Relaxed surfaces of MoGaGe (P3212)

Miller indices refer to the conventional cell with roughly a = 4.8 Å, c = 6.7 Å. A slab's termination, or an adsorbate's site, needn't be the most stable one. Unless it was free, the lattice is the bulk crystal's, which may come from another functional.

A (2-1-11) slab with C added as an adsorbate (1 C, 12 Ga, 12 Ge and 12 Mo atoms), relaxed in r2SCAN with the first 18 atoms held:
37
Lattice="8.2336 0 0 3.9621 7.2176 0 0 0 22.2419" pbc="T T F"
Ge 4.319 1.777 6.097
Ga 2.761 4.178 6.151
Ge 1.301 2.105 6.343
Ga 7.829 4.773 6.363
Ge 4.11 6.333 6.545
Ga 6.926 1.761 6.64
Mo 9.776 6.655 6.558
Mo 6.578 7.089 6.582
Mo 5.372 4.008 6.927
Mo 2.889 2.526 8.428
Ge 9.659 4.786 8.377
Ga 4.192 0.178 8.522
Ga 1.065 0.607 8.649
Mo 7.891 3.023 8.692
Ge 6.487 5.439 8.789
Mo 10.7 7.157 8.872
Ga 3.985 4.847 9.039
Ge 5.403 2.432 9.069
Ge 2.839 0.922 10.646
Ga 9.642 3.322 10.704
Mo 8.299 5.7 10.692
Ge 7.892 1.374 10.948
Ga 6.499 3.848 11.016
Mo 5.083 6.228 11.059
Ga 5.365 0.782 11.284
Mo 3.986 3.134 11.397
Ge 10.85 5.564 11.388
Mo 1.443 1.707 12.789
Ga 6.84 6.483 12.947
Ge 8.279 3.977 13.113
Mo 6.34 2.078 13.224
Ge 5.147 4.465 13.339
Mo 9.378 6.435 13.45
Ga 11.994 7.056 13.38
Ga 2.585 4.176 13.631
Ge 3.684 1.637 13.87
C 5.429 0.923 14.488

A (2-1-11) slab with C added as an adsorbate (1 C, 12 Ga, 12 Ge and 12 Mo atoms), relaxed in r2SCAN with the first 18 atoms held:
37
Lattice="8.2336 0 0 3.9621 7.2176 0 0 0 22.2419" pbc="T T F"
Ge 4.319 1.777 6.097
Ga 2.761 4.178 6.151
Ge 1.301 2.105 6.343
Ga 7.829 4.773 6.363
Ge 4.11 6.333 6.545
Ga 6.926 1.761 6.64
Mo 9.776 6.655 6.558
Mo 6.578 7.089 6.582
Mo 5.372 4.008 6.927
Mo 2.889 2.526 8.428
Ge 9.659 4.786 8.377
Ga 4.192 0.178 8.522
Ga 1.065 0.607 8.649
Mo 7.891 3.023 8.692
Ge 6.487 5.439 8.789
Mo 10.7 7.157 8.872
Ga 3.985 4.847 9.039
Ge 5.403 2.432 9.069
Ge 2.833 0.889 10.638
Ga 9.606 3.294 10.704
Mo 8.331 5.771 10.839
Ge 7.911 1.371 10.956
Ga 6.478 3.845 11.063
Mo 5.051 6.239 11.076
Ga 5.382 0.915 11.238
Mo 3.924 3.155 11.338
Ge 10.877 5.493 11.307
Mo 1.364 1.68 12.965
Ge 8.175 4.068 13.11
Ga 6.676 6.516 13.053
Mo 6.47 2.124 13.246
Mo 9.228 6.346 13.181
Ge 5.068 4.361 13.421
Ga 11.801 6.857 13.439
Ge 3.941 1.546 13.648
Ga 2.507 4.053 13.601
C 8.129 1.59 14.203

A (2-1-11) slab with C added as an adsorbate (1 C, 12 Ga, 12 Ge and 12 Mo atoms), relaxed in r2SCAN with the first 18 atoms held:
37
Lattice="8.2336 0 0 3.9621 7.2176 0 0 0 22.2419" pbc="T T F"
Ge 4.319 1.777 6.097
Ga 2.761 4.178 6.151
Ge 1.301 2.105 6.343
Ga 7.829 4.773 6.363
Ge 4.11 6.333 6.545
Ga 6.926 1.761 6.64
Mo 9.776 6.655 6.558
Mo 6.578 7.089 6.582
Mo 5.372 4.008 6.927
Mo 2.889 2.526 8.428
Ge 9.659 4.786 8.377
Ga 4.192 0.178 8.522
Ga 1.065 0.607 8.649
Mo 7.891 3.023 8.692
Ge 6.487 5.439 8.789
Mo 10.7 7.157 8.872
Ga 3.985 4.847 9.039
Ge 5.403 2.432 9.069
Ge 2.85 0.901 10.629
Mo 8.29 5.686 10.641
Ga 9.632 3.312 10.706
Ge 7.863 1.385 10.991
Ga 6.499 3.818 11.027
Mo 5.09 6.223 11.111
Ga 5.342 0.756 11.345
Mo 3.97 3.152 11.321
Ge 10.832 5.583 11.409
Mo 1.494 1.652 12.772
Ga 6.941 6.481 12.957
Ge 8.265 3.971 13.058
Mo 6.374 2.108 13.245
Ge 5.114 4.427 13.339
Mo 9.486 6.359 13.496
Ga 3.899 6.975 13.519
Ga 2.572 4.055 13.57
Ge 3.842 1.689 13.747
C 6.473 0.546 14.409

A (2-1-11) slab with O added as an adsorbate (12 Ga, 12 Ge, 12 Mo and 1 O atoms), relaxed in r2SCAN with the first 18 atoms held:
37
Lattice="8.2336 0 0 3.9621 7.2176 0 0 0 22.2419" pbc="T T F"
Ge 4.319 1.777 6.097
Ga 2.761 4.178 6.151
Ge 1.301 2.105 6.343
Ga 7.829 4.773 6.363
Ge 4.11 6.333 6.545
Ga 6.926 1.761 6.64
Mo 9.776 6.655 6.558
Mo 6.578 7.089 6.582
Mo 5.372 4.008 6.927
Mo 2.889 2.526 8.428
Ge 9.659 4.786 8.377
Ga 4.192 0.178 8.522
Ga 1.065 0.607 8.649
Mo 7.891 3.023 8.692
Ge 6.487 5.439 8.789
Mo 10.7 7.157 8.872
Ga 3.985 4.847 9.039
Ge 5.403 2.432 9.069
Ge 2.851 0.893 10.638
Mo 8.3 5.677 10.63
Ga 9.63 3.305 10.694
Ge 7.86 1.394 10.964
Ga 6.498 3.822 11.071
Mo 5.061 6.245 11.103
Mo 3.957 3.131 11.344
Ga 5.338 0.732 11.383
Ge 10.825 5.547 11.387
Mo 1.502 1.68 12.787
Ga 6.882 6.498 12.927
Ge 8.313 3.961 13.051
Mo 6.413 2.18 13.159
Ge 5.122 4.454 13.343
Ga 11.831 7.155 13.392
Ga 2.629 4.064 13.601
Ge 3.935 1.645 13.722
Mo 9.328 6.314 13.833
O 9.193 6.3 15.508

A (2-1-11) slab with O added as an adsorbate (12 Ga, 12 Ge, 12 Mo and 1 O atoms), relaxed in r2SCAN with the first 18 atoms held:
37
Lattice="8.2336 0 0 3.9621 7.2176 0 0 0 22.2419" pbc="T T F"
Ge 4.319 1.777 6.097
Ga 2.761 4.178 6.151
Ge 1.301 2.105 6.343
Ga 7.829 4.773 6.363
Ge 4.11 6.333 6.545
Ga 6.926 1.761 6.64
Mo 9.776 6.655 6.558
Mo 6.578 7.089 6.582
Mo 5.372 4.008 6.927
Mo 2.889 2.526 8.428
Ge 9.659 4.786 8.377
Ga 4.192 0.178 8.522
Ga 1.065 0.607 8.649
Mo 7.891 3.023 8.692
Ge 6.487 5.439 8.789
Mo 10.7 7.157 8.872
Ga 3.985 4.847 9.039
Ge 5.403 2.432 9.069
Ge 2.829 0.9 10.637
Mo 8.306 5.694 10.645
Ga 9.636 3.311 10.693
Ge 7.879 1.36 11.023
Ga 6.52 3.796 11.063
Mo 5.073 6.203 11.074
Ga 5.348 0.783 11.297
Mo 3.985 3.151 11.326
Ge 10.834 5.572 11.432
Mo 1.51 1.69 12.787
Ga 6.897 6.458 12.928
Ge 8.274 3.95 13.08
Mo 6.375 2.09 13.227
Ge 5.099 4.405 13.367
Mo 9.391 6.356 13.42
Ga 2.573 4.041 13.616
Ge 3.858 1.665 13.7
Ga 4.114 7.012 13.716
O 6.641 0.302 14.387

A (2-1-11) slab (12 Ga, 12 Ge and 12 Mo atoms), relaxed in r2SCAN with the first 18 atoms held:
36
Lattice="8.2336 0 0 3.9621 7.2176 0 0 0 22.2419" pbc="T T F"
Ge 4.319 1.777 6.097
Ga 2.761 4.178 6.151
Ge 1.301 2.105 6.343
Ga 7.829 4.773 6.363
Ge 4.11 6.333 6.545
Ga 6.926 1.761 6.64
Mo 9.776 6.655 6.558
Mo 6.578 7.089 6.582
Mo 5.372 4.008 6.927
Mo 2.889 2.526 8.428
Ge 9.659 4.786 8.377
Ga 4.192 0.178 8.522
Ga 1.065 0.607 8.649
Mo 7.891 3.023 8.692
Ge 6.487 5.439 8.789
Mo 10.7 7.157 8.872
Ga 3.985 4.847 9.039
Ge 5.403 2.432 9.069
Ge 2.821 0.902 10.671
Ga 9.618 3.307 10.703
Mo 8.325 5.752 10.869
Ge 7.896 1.398 10.954
Mo 5.066 6.224 11.049
Ga 6.509 3.827 11.094
Ga 5.381 0.879 11.221
Mo 3.946 3.151 11.315
Ge 10.905 5.52 11.368
Mo 1.453 1.687 12.814
Ga 6.638 6.463 13.099
Mo 6.407 2.115 13.16
Ge 8.258 3.912 13.204
Mo 9.21 6.317 13.183
Ge 5.083 4.341 13.4
Ga 11.796 7.121 13.38
Ge 3.919 1.536 13.646
Ga 2.563 4.056 13.594

A (11-21) slab (12 Ga, 12 Ge and 12 Mo atoms), relaxed in r2SCAN:
36
Lattice="8.2336 0 0 -3.9621 7.2176 0 0 0 22.1282" pbc="T T F"
Ga 2.827 5.497 7.262
Ge 1.399 3.125 7.384
Ga 4.051 2.839 7.485
Ge 2.502 0.038 7.634
Mo -0.053 0.783 7.729
Ga -1.192 3.179 7.675
Ge 5.604 0.606 7.847
Mo 5.331 5.119 7.82
Mo 0.298 5.454 8.06
Ga 1.529 1.609 9.621
Mo 2.845 3.961 9.688
Ge 4.244 6.262 9.735
Mo 4.001 1.026 9.846
Ge 5.408 3.385 9.866
Ga -1.432 5.822 9.998
Mo 7.174 1.404 10.066
Ge 0.252 3.842 10.192
Ga 1.667 6.243 10.203
Ge 2.875 2.289 11.936
Ga 4.299 4.685 11.925
Ga 5.421 1.766 12.13
Mo -2.593 7.184 12.062
Mo -1.397 4.221 12.283
Ge -0.007 6.589 12.262
Mo 1.731 4.62 12.44
Ge 3.075 6.953 12.393
Ga 0.303 2.334 12.507
Mo 4.266 3.106 14.069
Mo 5.512 0.139 14.308
Ge -2.537 5.424 14.281
Mo 0.34 0.55 14.399
Ga 2.989 0.705 14.453
Ge 6.691 2.432 14.494
Ga 0.168 5.137 14.643
Ge 1.695 2.95 14.745
Ga 3.087 5.344 14.867

A (11-21) slab with C added as an adsorbate (1 C, 12 Ga, 12 Ge and 12 Mo atoms), relaxed in r2SCAN with the first 18 atoms held:
37
Lattice="8.2336 0 0 -3.9621 7.2176 0 0 0 22.1282" pbc="T T F"
Ga 2.827 5.497 6.012
Ge 1.399 3.125 6.134
Ga 4.051 2.839 6.235
Ge 2.502 0.038 6.384
Ga -1.192 3.179 6.425
Mo -0.053 0.783 6.479
Ge 5.604 0.606 6.597
Mo 5.331 5.119 6.57
Mo 0.298 5.454 6.81
Ga 1.529 1.609 8.371
Mo 2.845 3.961 8.438
Ge 4.244 6.262 8.485
Mo 4.001 1.026 8.596
Ge 5.408 3.385 8.616
Ga -1.432 5.822 8.748
Mo 7.174 1.404 8.816
Ge 0.252 3.842 8.942
Ga 1.667 6.243 8.953
Ge 2.87 2.3 10.691
Ga 4.289 4.701 10.666
Mo -2.574 7.177 10.761
Ga 5.425 1.758 10.892
Mo -1.414 4.211 10.991
Ge -0.042 6.549 10.954
Mo 1.741 4.648 11.245
Ge 3.109 6.977 11.174
Ga 0.293 2.317 11.252
Mo 4.268 3.114 12.818
Ge -2.557 5.469 12.997
Mo 5.596 0.087 13.166
Ga 3.005 0.695 13.195
Ge 6.69 2.582 13.205
Mo 0.293 0.605 13.278
Ga 0.063 5.097 13.335
Ge 1.65 2.902 13.516
Ga 3.066 5.105 13.779
C 3.085 7.029 14.374

A (11-21) slab with C added as an adsorbate (1 C, 12 Ga, 12 Ge and 12 Mo atoms), relaxed in r2SCAN with the first 18 atoms held:
37
Lattice="8.2336 0 0 -3.9621 7.2176 0 0 0 22.1282" pbc="T T F"
Ga 2.827 5.497 6.012
Ge 1.399 3.125 6.134
Ga 4.051 2.839 6.235
Ge 2.502 0.038 6.384
Ga -1.192 3.179 6.425
Mo -0.053 0.783 6.479
Ge 5.604 0.606 6.597
Mo 5.331 5.119 6.57
Mo 0.298 5.454 6.81
Ga 1.529 1.609 8.371
Mo 2.845 3.961 8.438
Ge 4.244 6.262 8.485
Mo 4.001 1.026 8.596
Ge 5.408 3.385 8.616
Ga -1.432 5.822 8.748
Mo 7.174 1.404 8.816
Ge 0.252 3.842 8.942
Ga 1.667 6.243 8.953
Ga 4.309 4.711 10.625
Ge 2.883 2.286 10.677
Mo -2.589 7.182 10.803
Ga 5.441 1.758 10.895
Mo -1.412 4.195 11.048
Ge -0.011 6.572 11.007
Ga 0.307 2.307 11.204
Mo 1.745 4.609 11.196
Ge 3.091 6.941 11.162
Mo 4.31 3.118 12.896
Ge -2.572 5.431 12.992
Mo 5.489 0.117 13.116
Mo 0.36 0.551 13.173
Ga 2.936 0.537 13.28
Ge 6.847 2.482 13.345
Ge 1.742 2.897 13.447
Ga 0.16 5.069 13.374
Ga 3.087 5.347 13.67
C 4.948 1.73 14.096

A (11-21) slab with O added as an adsorbate (12 Ga, 12 Ge, 12 Mo and 1 O atoms), relaxed in r2SCAN with the first 18 atoms held:
37
Lattice="8.2336 0 0 -3.9621 7.2176 0 0 0 22.1282" pbc="T T F"
Ga 2.827 5.497 6.012
Ge 1.399 3.125 6.134
Ga 4.051 2.839 6.235
Ge 2.502 0.038 6.384
Ga -1.192 3.179 6.425
Mo -0.053 0.783 6.479
Ge 5.604 0.606 6.597
Mo 5.331 5.119 6.57
Mo 0.298 5.454 6.81
Ga 1.529 1.609 8.371
Mo 2.845 3.961 8.438
Ge 4.244 6.262 8.485
Mo 4.001 1.026 8.596
Ge 5.408 3.385 8.616
Ga -1.432 5.822 8.748
Mo 7.174 1.404 8.816
Ge 0.252 3.842 8.942
Ga 1.667 6.243 8.953
Ge 2.859 2.302 10.67
Ga 4.293 4.71 10.67
Mo -2.551 7.174 10.653
Ga 5.426 1.746 10.881
Mo -1.4 4.194 11.047
Ge -0.003 6.602 10.996
Mo 1.708 4.629 11.198
Ge 3.163 6.973 11.225
Ga 0.298 2.251 11.295
Mo 4.225 3.13 12.805
Ge -2.564 5.541 12.947
Mo 5.478 0.164 13.063
Ga 2.908 0.773 13.058
Ge 6.654 2.479 13.231
Ga 0.086 5.185 13.383
Ge 1.674 3.069 13.502
Ga 3.036 5.358 13.638
Mo 0.25 0.609 13.708
O 0.433 0.56 15.38

A (11-21) slab with O added as an adsorbate (12 Ga, 12 Ge, 12 Mo and 1 O atoms), relaxed in r2SCAN with the first 18 atoms held:
37
Lattice="8.2336 0 0 -3.9621 7.2176 0 0 0 22.1282" pbc="T T F"
Ga 2.827 5.497 6.012
Ge 1.399 3.125 6.134
Ga 4.051 2.839 6.235
Ge 2.502 0.038 6.384
Ga -1.192 3.179 6.425
Mo -0.053 0.783 6.479
Ge 5.604 0.606 6.597
Mo 5.331 5.119 6.57
Mo 0.298 5.454 6.81
Ga 1.529 1.609 8.371
Mo 2.845 3.961 8.438
Ge 4.244 6.262 8.485
Mo 4.001 1.026 8.596
Ge 5.408 3.385 8.616
Ga -1.432 5.822 8.748
Mo 7.174 1.404 8.816
Ge 0.252 3.842 8.942
Ga 1.667 6.243 8.953
Ge 2.862 2.313 10.673
Ga 4.301 4.692 10.667
Mo -2.588 7.18 10.784
Ga 5.423 1.761 10.87
Mo -1.395 4.231 11.033
Ge -0.003 6.607 10.989
Ge 3.089 6.969 11.138
Ga 0.299 2.321 11.255
Mo 1.74 4.639 11.255
Mo 4.267 3.077 12.796
Ge -2.553 5.447 13.027
Mo 5.534 0.175 13.089
Ga 2.971 0.728 13.106
Mo 0.255 0.563 13.232
Ge 6.698 2.567 13.21
Ga 0.087 5.135 13.359
Ge 1.598 2.873 13.543
Ga 3.05 5.053 13.692
O 3.064 6.812 14.355
